Relaxed structures: P6422 TaSi2(10-10) on I-43m Li3NbO4(110)

3 cells of TaSi2(10-10) on 2 of Li3NbO4(110), with [1-21-3] along [001]; the film is strained by +4.2% and +1.2% in the plane and −1.0% along its normal. The learned potential PET-MAD placed the film on the substrate, for up to three pairs of terminations. DFT then relaxed up to 6 Å on each side of the interface, with the rest of the substrate held and the rest of the film rigid, and the same atoms of each slab alone.

The interface (72 Li, 24 Nb, 96 O, 54 Si and 27 Ta atoms), relaxed in r2SCAN+rVV10:
273
Lattice="4.8263 6.8254 0 -9.6526 6.8254 0 0 0 43.2" pbc="T T F"
O -4.023 6.815 6.546
O 3.216 6.815 6.546
O -1.808 4.888 6.593
O -4.221 11.713 6.593
Li -0.569 1.458 6.693
Li -2.982 8.284 6.693
Li -2.768 3.32 6.807
Li -5.181 10.146 6.807
Nb -3.029 5.742 7.64
Nb -5.442 12.568 7.64
O -1.674 2.392 7.942
O -4.08 4.171 7.93
Li -5.261 7.381 7.94
Li 1.978 7.381 7.94
O -4.087 9.217 7.942
O -6.493 10.997 7.93
Li -0.544 4.406 7.966
O -9.044 7.637 8.046
O -1.804 7.637 8.046
Li -2.957 11.232 7.966
O -6.612 5.96 8.1
O 0.627 5.96 8.1
Li -7.675 9.55 8.268
Li -0.435 9.55 8.268
O 0.575 3.329 9.391
Li -5.417 4.974 9.37
Li 1.823 4.974 9.37
O -1.812 5.27 9.412
Nb -7.58 6.806 9.39
O -4.027 6.784 9.397
Nb -0.34 6.806 9.39
O 3.213 6.784 9.397
O -6.655 8.459 9.415
O 0.585 8.459 9.415
O -1.839 10.154 9.391
O -4.225 12.095 9.412
Nb -0.649 1.885 9.454
Li -3.123 3.282 9.476
Nb -3.062 8.711 9.454
Li -5.536 10.108 9.476
O 0.531 0.796 10.772
O -1.764 2.506 10.822
O -1.882 7.622 10.772
O -4.177 9.332 10.822
O -4.162 4.331 10.87
O -6.712 6.028 10.876
O 0.527 6.028 10.876
Li -7.74 9.507 10.878
Li -0.501 9.507 10.878
O -6.575 11.157 10.87
Li -0.5 4.287 11.03
Li -5.505 7.734 11.046
Li 1.735 7.734 11.046
Li -2.913 11.112 11.03
Nb -3.096 5.862 11.069
Nb 4.143 5.862 11.069
Li -2.925 3.306 12.276
Li -5.561 5.17 12.276
O -1.847 5.163 12.289
Li 1.679 5.17 12.276
O -4.17 6.805 12.289
O 3.07 6.805 12.289
Li -5.338 10.132 12.276
O -4.26 11.988 12.289
O 0.657 3.392 12.439
O -6.673 8.575 12.439
O 0.566 8.575 12.439
O -1.756 10.218 12.439
Li -0.734 1.757 12.452
Li -7.751 6.719 12.452
Li -0.512 6.719 12.452
Li -3.147 8.583 12.452
Nb 1.733 2.45 13.653
Li -0.655 4.345 13.705
Li -5.338 7.656 13.705
Li 1.902 7.656 13.705
Nb -0.68 9.276 13.653
Li -3.069 11.17 13.705
O 0.657 0.929 13.862
O -1.88 2.591 13.897
O -6.583 5.917 13.897
O 0.657 5.917 13.897
Li -2.925 6.102 13.89
Li 4.315 6.102 13.89
O -1.757 7.754 13.862
O -4.293 9.417 13.897
O -4.276 4.191 13.972
O 2.963 4.191 13.972
Li -0.655 1.549 15.319
Nb -2.785 3.413 15.319
O 0.762 3.413 15.319
O -1.88 5.055 15.319
Nb -5.507 5.338 15.319
Nb 1.733 5.337 15.319
Li -7.974 6.724 15.319
O -4.26 6.738 15.319
Li -0.734 6.724 15.319
O 2.979 6.738 15.319
Li -3.069 8.374 15.319
O -6.689 8.682 15.319
O 0.55 8.682 15.319
Nb -5.198 10.238 15.319
O -1.651 10.238 15.319
O -4.293 11.881 15.319
O -1.88 2.591 16.742
O -4.276 4.191 16.667
O 2.963 4.191 16.667
O -6.583 5.917 16.742
O 0.657 5.917 16.742
Li -2.925 6.102 16.749
Li 4.315 6.102 16.749
O -4.293 9.417 16.742
O 0.657 0.929 16.777
O -1.757 7.754 16.777
Li -0.655 4.345 16.934
Li -5.338 7.656 16.934
Li 1.902 7.656 16.934
Li -3.069 11.17 16.934
Nb 1.733 2.45 16.986
Nb -0.68 9.276 16.986
Li -0.734 1.757 18.187
O 0.657 3.392 18.2
Li -7.751 6.719 18.187
Li -0.512 6.719 18.187
O -6.673 8.575 18.2
Li -3.147 8.583 18.187
O 0.566 8.575 18.2
O -1.756 10.218 18.2
Li -2.925 3.306 18.363
Li -5.561 5.17 18.363
O -1.847 5.163 18.35
Li 1.679 5.17 18.363
O -4.17 6.805 18.35
O 3.07 6.805 18.35
Li -5.338 10.132 18.363
O -4.26 11.988 18.35
Nb -3.088 5.872 19.546
Li -0.518 4.247 19.636
Nb 4.15 5.871 19.555
Li -5.496 7.737 19.625
Li 1.743 7.733 19.611
Li -2.935 11.096 19.645
O -6.571 11.16 19.747
O -4.157 4.338 19.76
O -6.712 6.022 19.813
O 0.521 6.003 19.782
Li -7.755 9.496 19.798
Li -0.509 9.494 19.79
O 0.527 0.788 19.89
O -1.747 2.481 19.863
O -1.889 7.598 19.886
O -4.167 9.311 19.868
Li -5.546 10.069 21.142
Li -3.138 3.22 21.153
Li 1.776 4.946 21.237
Li -5.486 4.955 21.221
O -1.829 5.227 21.209
O -4.226 12.063 21.203
Nb -0.645 1.893 21.284
O 0.584 3.309 21.335
Nb -7.582 6.827 21.293
O -4.06 6.781 21.256
Nb -0.342 6.785 21.275
O 3.194 6.75 21.265
O 0.586 8.426 21.255
O -6.677 8.471 21.267
Nb -3.053 8.725 21.271
O -1.815 10.143 21.283
O -1.799 7.601 22.549
O -4.13 4.153 22.622
O 0.603 5.92 22.58
O -6.613 6.008 22.623
O -9.101 7.573 22.557
Li -0.458 9.447 22.56
Li -7.658 9.512 22.623
O -6.452 11.004 22.571
Li 1.874 7.491 22.736
O -1.723 2.379 22.761
Nb -3.104 5.683 22.78
O -4.02 9.24 22.803
Nb -5.454 12.507 22.824
Li -0.459 4.349 22.927
Li -5.307 7.5 22.908
Li -2.712 11.149 22.87
O 3.053 6.65 24.02
O -4.084 11.94 24.029
Li -2.941 3.212 24.064
O -1.893 4.984 24.064
O -3.92 6.761 24.105
Li -2.688 8.364 24.133
Li -0.765 1.442 24.242
Li -4.762 10.134 24.384
Ta -7.844 5.751 25.644
Ta -2.877 5.872 25.741
Ta 2.069 6.041 25.665
Si -8.687 8.138 26.132
Si 0.745 8.182 26.074
Si -1.711 10.419 26.055
Si -6.701 10.485 26.131
Si -1.691 3.7 26.53
Si -4.062 8.048 26.546
Si -5.387 5.812 26.718
Si -0.385 5.953 26.715
Si -5.293 12.707 26.903
Ta -1.719 1.288 27.541
Ta 0.754 3.624 27.523
Ta -4.096 3.654 27.525
Ta -6.505 8.148 27.527
Ta -1.661 8.124 27.523
Ta -4.048 10.474 27.54
Si -7.698 5.902 28.35
Si -2.878 5.884 28.402
Si 1.938 5.866 28.364
Si 0.796 1.323 28.895
Si 0.796 8.16 28.898
Si -6.554 10.448 28.898
Si -1.731 10.434 28.899
Si -1.738 3.623 28.984
Si -4.022 8.149 28.989
Ta -5.296 5.861 29.59
Ta -0.465 5.909 29.594
Ta -5.292 12.711 29.593
Si -1.736 1.324 30.22
Si -4.037 3.6 30.224
Si 0.784 3.599 30.209
Si -6.546 8.171 30.21
Si -1.723 8.169 30.225
Si -4.025 10.446 30.22
Si -7.704 5.89 30.909
Si -2.881 5.885 30.935
Si 1.943 5.88 30.912
Ta 0.74 1.325 31.633
Ta -1.675 3.619 31.635
Ta -4.086 8.15 31.633
Ta 0.74 8.15 31.633
Ta -6.501 10.444 31.635
Ta -1.675 10.444 31.635
Si -5.295 5.887 32.386
Si -0.469 5.887 32.386
Si -5.296 12.712 32.386
Si -1.619 1.315 32.989
Si -4.142 3.635 32.986
Si 0.684 3.635 32.986
Si -6.446 8.14 32.989
Si -1.619 8.14 32.989
Si -4.142 10.46 32.986
Ta -7.706 5.884 33.637
Ta -2.88 5.884 33.637
Ta 1.946 5.884 33.637
Si 0.673 1.382 34.232
Si -1.609 3.565 34.234
Si -4.153 8.207 34.232
Si 0.673 8.207 34.232
Si -6.436 10.39 34.234
Si -1.609 10.39 34.234
Si -5.299 5.884 35.023
Si -0.472 5.884 35.023
Si -5.299 12.709 35.023
Ta -1.726 1.309 35.677
Ta -4.036 3.638 35.673
Ta 0.79 3.638 35.673
Ta -6.553 8.134 35.677
Ta -1.726 8.134 35.677
Ta -4.036 10.463 35.673
Si -7.71 5.884 36.357
Si -2.884 5.884 36.357
Si 1.942 5.884 36.357
Si 0.593 1.154 36.724
Si -1.527 3.8 36.723
Si -4.234 7.979 36.724
Si 0.593 7.979 36.724
Si -6.353 10.626 36.723
Si -1.527 10.626 36.723

The strained slab of P6422 TaSi2(10-10) alone (54 Si and 27 Ta atoms), relaxed in r2SCAN+rVV10:
81
Lattice="4.8263 6.8254 0 -9.6526 6.8254 0 0 0 24" pbc="T T F"
Ta -7.707 5.864 6.51
Ta -2.881 5.863 6.51
Ta 1.946 5.863 6.51
Si 0.859 1.273 6.894
Si -1.79 3.634 6.891
Si -3.967 8.097 6.894
Si 0.858 8.096 6.895
Si -6.617 10.458 6.891
Si -1.789 10.46 6.892
Si -5.294 5.866 7.489
Si -0.468 5.867 7.489
Si -5.294 12.692 7.49
Ta -1.645 1.304 8.244
Ta -4.112 3.606 8.243
Ta 0.714 3.606 8.244
Ta -6.471 8.129 8.244
Ta -1.644 8.129 8.244
Ta -4.112 10.431 8.243
Si -7.705 5.868 9.079
Si -2.879 5.868 9.079
Si 1.948 5.868 9.079
Si 0.815 1.303 9.615
Si -1.746 3.607 9.616
Si -4.011 8.128 9.616
Si 0.815 8.129 9.616
Si -6.572 10.432 9.615
Si -1.746 10.432 9.615
Ta -5.292 5.867 10.3
Ta -0.465 5.867 10.3
Ta -5.292 12.693 10.3
Si -1.723 1.331 10.926
Si -4.033 3.58 10.926
Si 0.793 3.58 10.926
Si -6.549 8.156 10.926
Si -1.723 8.156 10.926
Si -4.033 10.405 10.926
Si -7.704 5.867 11.631
Si -2.878 5.867 11.631
Si 1.948 5.867 11.631
Ta 0.742 1.308 12.343
Ta -1.673 3.602 12.345
Ta -4.084 8.133 12.343
Ta 0.742 8.133 12.343
Ta -6.499 10.427 12.345
Ta -1.673 10.427 12.345
Si -5.294 5.869 13.097
Si -0.467 5.869 13.097
Si -5.294 12.695 13.097
Si -1.618 1.297 13.699
Si -4.141 3.617 13.697
Si 0.686 3.617 13.697
Si -6.444 8.123 13.699
Si -1.618 8.123 13.699
Si -4.141 10.442 13.697
Ta -7.705 5.867 14.347
Ta -2.878 5.867 14.347
Ta 1.948 5.866 14.347
Si 0.675 1.364 14.943
Si -1.608 3.547 14.944
Si -4.151 8.19 14.943
Si 0.675 8.19 14.943
Si -6.434 10.373 14.944
Si -1.608 10.373 14.944
Si -5.297 5.867 15.733
Si -0.471 5.867 15.733
Si -5.297 12.692 15.733
Ta -1.724 1.292 16.387
Ta -4.034 3.62 16.383
Ta 0.792 3.62 16.383
Ta -6.551 8.117 16.387
Ta -1.725 8.117 16.387
Ta -4.034 10.445 16.383
Si -7.708 5.867 17.067
Si -2.882 5.867 17.067
Si 1.944 5.867 17.067
Si 0.594 1.136 17.434
Si -1.525 3.783 17.434
Si -4.232 7.962 17.434
Si 0.594 7.962 17.434
Si -6.352 10.608 17.434
Si -1.525 10.608 17.434

The interface (72 Li, 24 Nb, 96 O, 54 Si and 27 Ta atoms), relaxed in r2SCAN+rVV10:
273
Lattice="4.8263 6.8254 0 -9.6526 6.8254 0 0 0 43.2" pbc="T T F"
O -1.834 5.027 6.576
O -4.298 6.767 6.579
O 2.942 6.767 6.579
O -4.248 11.852 6.576
Li -2.736 3.428 6.789
Li -5.501 5.383 6.795
Li 1.738 5.383 6.795
Li -5.149 10.254 6.789
Nb -3.019 5.96 7.595
Nb -5.432 12.786 7.595
O -4.184 4.314 7.813
O -6.598 11.14 7.813
O -1.822 2.509 8.085
Li -0.711 4.368 8.053
O -6.675 5.939 8.086
O 0.564 5.939 8.086
O -9.096 7.607 8.107
Li -5.293 7.61 8.056
O -1.857 7.607 8.107
Li 1.947 7.61 8.056
O -4.235 9.335 8.085
Li -3.124 11.193 8.053
Li -7.689 9.596 8.248
Li -0.45 9.596 8.248
Nb -0.687 1.913 9.431
O 0.563 3.337 9.389
Li -3.118 3.368 9.435
Li -5.438 5.006 9.438
Li 1.801 5.006 9.438
O -1.857 5.27 9.42
Nb -7.617 6.813 9.43
O -4.063 6.83 9.421
Nb -0.377 6.813 9.43
O 3.177 6.83 9.421
O -6.689 8.466 9.391
O 0.55 8.466 9.391
Nb -3.1 8.739 9.431
Li -5.531 10.193 9.435
O -1.85 10.163 9.389
O -4.27 12.095 9.42
O -9.1 7.604 10.788
O -1.86 7.604 10.788
O -1.738 2.503 10.873
Li 1.899 2.685 10.88
O -4.17 4.341 10.861
O 3.07 4.341 10.861
O -6.712 6.02 10.874
O 0.528 6.02 10.874
O -4.151 9.328 10.873
Li -0.514 9.51 10.88
Li -0.517 4.251 11.063
Nb -3.09 5.869 11.08
Nb 4.149 5.868 11.08
Li -5.475 7.756 11.061
Li 1.764 7.756 11.061
Li -2.93 11.076 11.063
Li -2.925 3.306 12.288
Li -5.561 5.17 12.288
O -1.847 5.163 12.3
Li 1.679 5.17 12.288
O -4.17 6.805 12.3
O 3.07 6.805 12.3
Li -5.338 10.132 12.288
O -4.26 11.988 12.3
Li -0.734 1.757 12.464
O 0.657 3.392 12.451
Li -7.751 6.719 12.464
Li -0.512 6.719 12.464
O -6.673 8.575 12.451
Li -3.147 8.583 12.464
O 0.566 8.575 12.451
O -1.756 10.218 12.451
Nb 1.733 2.45 13.664
Li -0.655 4.345 13.717
Li -5.338 7.656 13.717
Li 1.902 7.656 13.717
Nb -0.68 9.276 13.664
Li -3.069 11.17 13.717
O 0.657 0.929 13.874
O -1.88 2.591 13.909
O -6.583 5.917 13.909
O 0.657 5.917 13.909
Li -2.925 6.102 13.902
Li 4.315 6.102 13.902
O -1.757 7.754 13.874
O -4.293 9.417 13.909
O -4.276 4.191 13.984
O 2.963 4.191 13.984
Li -0.655 1.549 15.331
Nb -2.785 3.413 15.331
O 0.762 3.413 15.331
O -1.88 5.055 15.331
Nb -5.507 5.338 15.331
Nb 1.733 5.337 15.331
Li -7.974 6.724 15.331
O -4.26 6.738 15.331
Li -0.734 6.724 15.331
O 2.979 6.738 15.331
Li -3.069 8.374 15.331
O -6.689 8.682 15.331
O 0.55 8.682 15.331
Nb -5.198 10.238 15.331
O -1.651 10.238 15.331
O -4.293 11.881 15.331
O -4.276 4.191 16.679
O 2.963 4.191 16.679
O 0.657 0.929 16.789
O -1.88 2.591 16.754
O -6.583 5.917 16.754
O 0.657 5.917 16.754
Li -2.925 6.102 16.761
Li 4.315 6.102 16.761
O -1.757 7.754 16.789
O -4.293 9.417 16.754
Li -0.655 4.345 16.945
Li -5.338 7.656 16.945
Li 1.902 7.656 16.945
Li -3.069 11.17 16.945
Nb 1.733 2.45 16.998
Nb -0.68 9.276 16.998
Li -0.734 1.757 18.199
O 0.657 3.392 18.211
Li -7.751 6.719 18.199
Li -0.512 6.719 18.199
O -6.673 8.575 18.211
Li -3.147 8.583 18.199
O 0.566 8.575 18.211
O -1.756 10.218 18.211
Li -2.925 3.306 18.375
Li -5.561 5.17 18.375
O -1.847 5.163 18.362
Li 1.679 5.17 18.375
O -4.17 6.805 18.362
O 3.07 6.805 18.362
Li -5.338 10.132 18.375
O -4.26 11.988 18.362
Li -0.518 4.24 19.623
Nb -3.075 5.889 19.567
Li -5.495 7.743 19.628
Li 1.767 7.753 19.604
Nb -5.488 12.704 19.563
Li -2.921 11.098 19.652
O -1.724 2.488 19.801
O -4.15 4.356 19.788
O -6.713 6.032 19.846
O 0.531 6.018 19.806
O -4.15 9.312 19.825
Li -7.747 9.5 19.819
Li -0.512 9.527 19.802
O -6.566 11.169 19.795
O 0.537 0.764 19.884
O -1.861 7.6 19.872
Li -3.109 3.295 21.149
Li 1.763 4.938 21.238
O -1.818 5.26 21.25
Li -5.548 10.109 21.216
O -4.238 12.068 21.241
Nb -0.67 1.903 21.268
O 0.559 3.333 21.32
Li -5.445 5.007 21.265
Nb -7.588 6.821 21.331
O -4.054 6.823 21.277
Nb -0.336 6.824 21.274
O 3.149 6.791 21.252
O -6.687 8.474 21.314
O 0.55 8.484 21.286
Nb -3.071 8.755 21.266
O -1.834 10.178 21.291
O -9.099 7.598 22.519
O -1.821 7.601 22.503
O -1.874 2.447 22.572
O 0.622 5.975 22.632
O -4.165 9.365 22.649
Li -0.54 9.527 22.555
Li 1.869 2.66 22.68
Li -0.557 4.304 22.697
O -4.174 4.382 22.682
O -6.613 6.003 22.691
Li 1.941 7.588 22.729
O -6.57 11.069 22.731
Li -5.306 7.711 22.759
Li -3.01 11.169 22.776
Nb -5.534 12.636 22.835
Nb -3.02 5.875 22.888
Li -3.084 3.268 23.751
O -1.826 4.87 24.005
Li -5.219 10.199 24.04
O -3.97 6.928 24.142
O -4.261 11.945 24.071
O 3.137 6.713 24.162
Li 1.474 5.454 24.309
Li -5.567 5.67 24.398
Ta -3.503 8.216 25.704
Ta -1.622 4.075 25.826
Ta -5.038 12.944 25.758
Si -0.93 8.227 26.13
Si 0.808 3.519 26.197
Si -4.191 4.091 26.236
Si -5.919 8.791 26.205
Si -7.392 5.831 26.514
Si 2.268 6.583 26.675
Si -0.896 1.702 26.756
Si -4.184 10.598 26.821
Si -2.552 6.189 26.998
Ta 2.992 4.268 27.617
Ta -0.031 5.74 27.627
Ta -5.102 6.596 27.615
Ta -8.098 8.067 27.63
Ta 1.339 8.831 27.61
Ta -1.621 10.349 27.587
Si -3.335 8.455 28.411
Si -1.766 3.875 28.48
Si -4.952 12.993 28.456
Si 0.782 3.561 28.991
Si -4.273 4.223 28.982
Si -7.29 5.828 29.032
Si -0.846 8.122 28.964
Si -5.885 8.762 28.993
Si 2.169 6.481 29.093
Ta -0.924 1.621 29.676
Ta -2.555 6.173 29.679
Ta -4.186 10.703 29.671
Si 2.919 4.311 30.307
Si -0.002 5.721 30.305
Si -5.121 6.603 30.296
Si -8.027 8.017 30.314
Si 1.303 8.856 30.291
Si -1.591 10.3 30.284
Si -1.756 3.881 31
Si -3.357 8.443 30.988
Si -4.97 12.987 31.012
Ta 0.785 3.507 31.715
Ta -4.291 4.27 31.717
Ta -7.259 5.782 31.715
Ta 2.144 6.545 31.717
Ta -0.823 8.057 31.715
Ta -5.899 8.82 31.717
Si -0.946 1.612 32.468
Si -2.555 6.162 32.468
Si -4.163 10.713 32.468
Si 2.982 4.224 33.069
Si -0.047 5.829 33.071
Si -5.062 6.499 33.069
Si -8.09 8.104 33.071
Si 1.373 8.774 33.069
Si -1.655 10.379 33.071
Ta -1.753 3.888 33.719
Ta -3.362 8.439 33.719
Ta -4.971 12.989 33.719
Si 0.861 3.463 34.314
Si -4.364 4.313 34.316
Si -7.183 5.738 34.314
Si 2.071 6.588 34.316
Si -0.747 8.013 34.314
Si -5.972 8.864 34.316
Si -0.947 1.608 35.105
Si -2.556 6.158 35.105
Si -4.165 10.709 35.105
Ta 2.949 4.325 35.755
Ta -0.016 5.726 35.759
Ta -5.095 6.6 35.755
Ta -8.06 8.002 35.759
Ta 1.34 8.875 35.755
Ta -1.625 10.277 35.759
Si -1.752 3.885 36.439
Si -3.361 8.435 36.439
Si -4.97 12.985 36.439
Si 0.673 3.311 36.806
Si -4.169 4.47 36.805
Si -7.371 5.586 36.806
Si 2.266 6.745 36.805
Si -0.936 7.861 36.806
Si -5.778 9.02 36.805

The interface (72 Li, 24 Nb, 96 O, 54 Si and 27 Ta atoms), relaxed in r2SCAN+rVV10:
273
Lattice="4.8263 6.8254 0 -9.6526 6.8254 0 0 0 44.8" pbc="T T F"
O -1.834 5.027 7.234
O -4.298 6.767 7.237
O 2.942 6.767 7.237
O -4.248 11.852 7.234
Li -2.736 3.428 7.447
Li -5.149 10.254 7.447
Li -5.501 5.383 7.453
Li 1.738 5.383 7.453
Nb -3.019 5.96 8.253
Nb -5.432 12.786 8.253
O -4.184 4.314 8.471
O -6.598 11.14 8.471
O -1.822 2.509 8.742
Li -0.711 4.368 8.711
O -6.675 5.939 8.744
O 0.564 5.939 8.744
Li -5.293 7.61 8.713
Li 1.947 7.61 8.713
O -4.235 9.335 8.742
Li -3.124 11.193 8.711
O -9.096 7.607 8.765
O -1.857 7.607 8.765
Li -7.689 9.596 8.905
Li -0.45 9.596 8.905
O 0.563 3.337 10.047
O -6.689 8.466 10.048
O 0.55 8.466 10.048
O -1.85 10.163 10.047
Nb -0.687 1.913 10.089
Li -3.118 3.368 10.093
Li -5.438 5.006 10.095
Li 1.801 5.006 10.095
O -1.857 5.27 10.078
Nb -7.617 6.813 10.088
O -4.063 6.83 10.079
Nb -0.377 6.813 10.088
O 3.177 6.83 10.079
Nb -3.1 8.739 10.089
Li -5.531 10.193 10.093
O -4.27 12.095 10.078
O -9.1 7.604 11.445
O -1.86 7.604 11.445
O -1.738 2.503 11.531
Li 1.899 2.685 11.537
O -4.17 4.341 11.519
O 3.07 4.341 11.519
O -6.712 6.02 11.532
O 0.528 6.02 11.532
O -4.151 9.328 11.531
Li -0.514 9.51 11.537
Li -0.517 4.251 11.72
Nb -3.09 5.869 11.738
Nb 4.149 5.868 11.738
Li -5.475 7.756 11.719
Li 1.764 7.756 11.719
Li -2.93 11.076 11.72
Li -2.925 3.306 12.945
Li -5.561 5.17 12.945
Li 1.679 5.17 12.945
Li -5.338 10.132 12.945
O -1.847 5.163 12.958
O -4.17 6.805 12.958
O 3.07 6.805 12.958
O -4.26 11.988 12.958
Li -0.734 1.757 13.122
O 0.657 3.392 13.109
Li -7.751 6.719 13.122
Li -0.512 6.719 13.122
O -6.673 8.575 13.109
Li -3.147 8.583 13.122
O 0.566 8.575 13.109
O -1.756 10.218 13.109
Nb 1.733 2.45 14.322
Nb -0.68 9.276 14.322
Li -0.655 4.345 14.375
Li -5.338 7.656 14.375
Li 1.902 7.656 14.375
Li -3.069 11.17 14.375
O 0.657 0.929 14.531
O -1.757 7.754 14.531
O -1.88 2.591 14.567
O -4.276 4.191 14.641
O 2.963 4.191 14.641
O -6.583 5.917 14.567
O 0.657 5.917 14.567
Li -2.925 6.102 14.56
Li 4.315 6.102 14.56
O -4.293 9.417 14.567
Li -0.655 1.549 15.989
Nb -2.785 3.413 15.989
O 0.762 3.413 15.989
O -1.88 5.055 15.989
Nb -5.507 5.338 15.989
Nb 1.733 5.337 15.989
Li -7.974 6.724 15.989
O -4.26 6.738 15.989
Li -0.734 6.724 15.989
O 2.979 6.738 15.989
Li -3.069 8.374 15.989
O -6.689 8.682 15.989
O 0.55 8.682 15.989
Nb -5.198 10.238 15.989
O -1.651 10.238 15.989
O -4.293 11.881 15.989
O -4.276 4.191 17.337
O 2.963 4.191 17.337
O 0.657 0.929 17.447
O -1.88 2.591 17.412
O -6.583 5.917 17.412
O 0.657 5.917 17.412
Li -2.925 6.102 17.419
Li 4.315 6.102 17.419
O -1.757 7.754 17.447
O -4.293 9.417 17.412
Li -0.655 4.345 17.603
Li -5.338 7.656 17.603
Li 1.902 7.656 17.603
Li -3.069 11.17 17.603
Nb 1.733 2.45 17.656
Nb -0.68 9.276 17.656
Li -0.734 1.757 18.857
O 0.657 3.392 18.869
Li -7.751 6.719 18.857
Li -0.512 6.719 18.857
O -6.673 8.575 18.869
Li -3.147 8.583 18.857
O 0.566 8.575 18.869
O -1.756 10.218 18.869
Li -2.925 3.306 19.033
Li -5.561 5.17 19.033
O -1.847 5.163 19.02
Li 1.679 5.17 19.033
O -4.17 6.805 19.02
O 3.07 6.805 19.02
Li -5.338 10.132 19.033
O -4.26 11.988 19.02
Nb -3.087 5.882 20.228
Nb -5.492 12.701 20.222
Li -0.533 4.257 20.253
Li -5.462 7.75 20.306
Li 1.755 7.763 20.256
Li -2.902 11.046 20.284
O 0.534 6.018 20.422
O -1.719 2.488 20.462
O -4.16 4.351 20.45
O -6.735 6.01 20.508
O -1.852 7.598 20.5
O -4.129 9.324 20.463
Li -7.737 9.495 20.48
Li -0.505 9.537 20.463
O -6.567 11.171 20.451
O -9.115 7.57 20.571
Li 1.744 4.95 21.84
Nb -0.682 1.915 21.93
Li -3.13 3.305 21.869
O -1.824 5.247 21.864
O -4.058 6.839 21.915
Nb -0.354 6.836 21.882
O 3.133 6.808 21.932
O 0.571 8.478 21.926
Nb -3.062 8.741 21.919
Li -5.515 10.152 21.872
O -1.824 10.173 21.946
O 0.584 3.306 21.996
Li -5.433 4.991 21.965
Nb -7.601 6.804 21.972
O -6.697 8.455 21.967
O -4.297 12.073 21.975
O -1.8 7.613 23.133
O 0.509 0.739 23.229
Li -0.63 4.332 23.245
O 0.591 5.92 23.191
O -4.189 9.401 23.242
Li -0.487 9.548 23.232
O -1.846 2.463 23.254
O -6.661 5.974 23.345
Li 1.83 7.646 23.343
Li -7.694 9.415 23.336
O -4.141 4.332 23.384
Li -5.271 7.786 23.424
O -6.59 11.137 23.378
Li -3.067 11.149 23.383
Nb 4.082 5.911 23.543
Nb -2.972 5.807 23.564
Li 1.599 5.084 24.547
O -1.757 4.986 24.592
Li -5.223 10.152 24.614
Li -2.753 3.349 24.73
O 2.798 6.613 24.813
O -3.825 6.94 24.871
O -4.388 11.93 24.852
Li -5.814 5.964 25.042
Si -6.319 8.739 26.36
Si 2.179 6.777 26.461
Si -3.142 7.163 26.475
Si -4.296 11.811 26.59
Si -1.123 2.599 26.748
Si -4.691 4.242 26.766
Si 0.379 4.676 27.092
Si -1.385 9.015 27.083
Si -7.7 6.907 27.181
Ta 1.211 8.838 27.736
Ta 2.911 4.292 27.811
Ta -2.215 4.957 27.766
Ta -3.895 9.502 27.799
Ta -5.224 6.534 27.907
Ta 4.273 7.191 27.911
Si 1.18 2.358 28.488
Si -0.491 6.88 28.491
Si -2.129 11.389 28.539
Si -1.396 2.654 29.199
Si -4.411 4.277 29.204
Si 2.029 6.559 29.174
Si -3 7.184 29.185
Si -6.033 8.835 29.157
Si -4.609 11.741 29.232
Ta 0.338 4.611 29.832
Ta -7.717 6.882 29.875
Ta -1.31 9.139 29.853
Si -0.636 0.483 30.519
Si 2.886 4.183 30.471
Si -2.236 5.016 30.453
Si -5.167 6.451 30.524
Si 1.258 8.729 30.46
Si -3.869 9.566 30.467
Si 1.123 2.339 31.128
Si -0.488 6.873 31.108
Si -2.101 11.41 31.136
Ta -1.418 2.705 31.886
Ta -4.386 4.217 31.884
Ta 2.05 6.492 31.884
Ta -3.026 7.255 31.886
Ta -5.994 8.767 31.884
Ta -4.635 11.805 31.886
Si 0.319 4.598 32.631
Si -7.725 6.873 32.631
Si -1.29 9.148 32.631
Si 2.844 4.279 33.264
Si -2.208 4.916 33.264
Si -5.2 6.555 33.264
Si 4.227 7.191 33.264
Si 1.235 8.83 33.264
Si -3.817 9.467 33.264
Ta 1.12 2.323 33.898
Ta -0.489 6.873 33.898
Ta -2.097 11.423 33.898
Si -1.451 2.738 34.573
Si -4.352 4.177 34.574
Si 2.083 6.452 34.574
Si -3.06 7.288 34.573
Si -5.961 8.727 34.574
Si -4.668 11.838 34.573
Si 0.317 4.596 35.116
Si -7.727 6.872 35.116
Si -1.292 9.147 35.116
Ta 2.849 4.218 35.957
Ta -2.218 4.974 35.955
Ta -5.195 6.493 35.957
Ta 4.217 7.249 35.955
Ta 1.24 8.768 35.957
Ta -3.827 9.524 35.955
Si 1.122 2.316 36.714
Si -0.486 6.867 36.714
Si -2.095 11.417 36.714
Si -1.441 2.797 37.288
Si -4.335 4.12 37.3
Si 2.1 6.395 37.3
Si -3.05 7.347 37.288
Si -5.944 8.67 37.3
Si -4.659 11.898 37.288
Ta 0.326 4.598 37.668
Ta -7.718 6.873 37.668
Ta -1.283 9.148 37.668
